Relaxed crystal structures

PdAuIn2 (P-3m1), relaxed in r2SCAN+rVV10:
{"group": "P-3m1", "cell": {"a": 4.205, "c": 5.467}, "sites": [["Pd", "1a", 0, 0, 0], ["Au", "1b", 0, 0, 0.5], ["In", "2d", "1/3", "2/3", 0.2339]]}

PdAuIn2 (Fm-3m), relaxed in r2SCAN+rVV10:
{"group": "Fm-3m", "cell": {"a": 6.646}, "sites": [["Pd", "4a", 0, 0, 0], ["Au", "4b", 0.5, 0.5, 0.5], ["In", "8c", 0.25, 0.25, 0.25]]}

NiAuIn2 (P-3m1), relaxed in r2SCAN+rVV10:
{"group": "P-3m1", "cell": {"a": 4.151, "c": 5.189}, "sites": [["Ni", "1a", 0, 0, 0], ["Au", "1b", 0, 0, 0.5], ["In", "2d", "1/3", "2/3", 0.2103]]}

NiAuIn2 (Fm-3m), relaxed in r2SCAN+rVV10:
{"group": "Fm-3m", "cell": {"a": 6.515}, "sites": [["Ni", "4a", 0, 0, 0], ["Au", "4b", 0.5, 0.5, 0.5], ["In", "8c", 0.25, 0.25, 0.25]]}

CoCdIn2 (P42/mnm), relaxed in r2SCAN+rVV10:
{"group": "P4_2/mnm", "cell": {"a": 6.872, "c": 6.697}, "sites": [["Co", "4f", 0.1438, 0.1438, 0], ["Cd", "4c", 0, 0.5, 0], ["In", "8j", 0.3401, 0.3401, 0.2578]]}

PtCd2In (P63/mmc), relaxed in r2SCAN+rVV10:
{"group": "P6_3/mmc", "cell": {"a": 4.618, "c": 8.661}, "sites": [["Pt", "2c", "1/3", "2/3", 0.25], ["Cd", "4f", "1/3", "2/3", 0.5737], ["In", "2b", 0, 0, 0.25]]}

PtCd2In (P42/mnm), relaxed in r2SCAN+rVV10:
{"group": "P4_2/mnm", "cell": {"a": 6.925, "c": 7.469}, "sites": [["Pt", "4f", 0.151, 0.151, 0], ["In", "4c", 0, 0.5, 0], ["Cd", "8j", 0.3445, 0.3445, 0.2571]]}

NiCd2In (P63/mmc), relaxed in r2SCAN+rVV10:
{"group": "P6_3/mmc", "cell": {"a": 4.492, "c": 8.421}, "sites": [["Ni", "2c", "1/3", "2/3", 0.25], ["Cd", "4f", "1/3", "2/3", 0.5723], ["In", "2b", 0, 0, 0.25]]}
